Relaxed crystal structures

Cu2Cd (P63/mmc), relaxed in r2SCAN:
{"group": "P6_3/mmc", "cell": {"a": 4.982, "c": 7.967}, "sites": [["Cd", "4f", "1/3", "2/3", 0.0617], ["Cu", "2a", 0, 0, 0], ["Cu", "6h", 0.8313, 0.6626, 0.25]]}

Cu5Ga (P-62m), relaxed in r2SCAN:
{"group": "P-62m", "cell": {"a": 4.429, "c": 4.185}, "sites": [["Ga", "1a", 0, 0, 0], ["Cu", "2c", "1/3", "2/3", 0], ["Cu", "3g", 0.3355, 0, 0.5]]}

Cu5Ga (C2/m), relaxed in r2SCAN:
{"group": "C2/m", "cell": {"a": 4.421, "b": 7.718, "c": 4.421, "beta": 108.82}, "sites": [["Ga", "2a", 0, 0, 0], ["Cu", "4g", 0, 0.3334, 0], ["Cu", "2d", 0, 0.5, 0.5], ["Cu", "4h", 0, 0.1677, 0.5]]}

Cu5Ga (Pmmn), relaxed in r2SCAN:
{"group": "Pmmn", "origin": 2, "cell": {"a": 4.198, "b": 7.682, "c": 4.412}, "sites": [["Ga", "2a", 0.25, 0.25, 0.0823], ["Cu", "4e", 0.25, 0.5834, 0.0841], ["Cu", "2b", 0.25, 0.75, 0.581], ["Cu", "4e", 0.25, 0.4175, 0.5819]]}
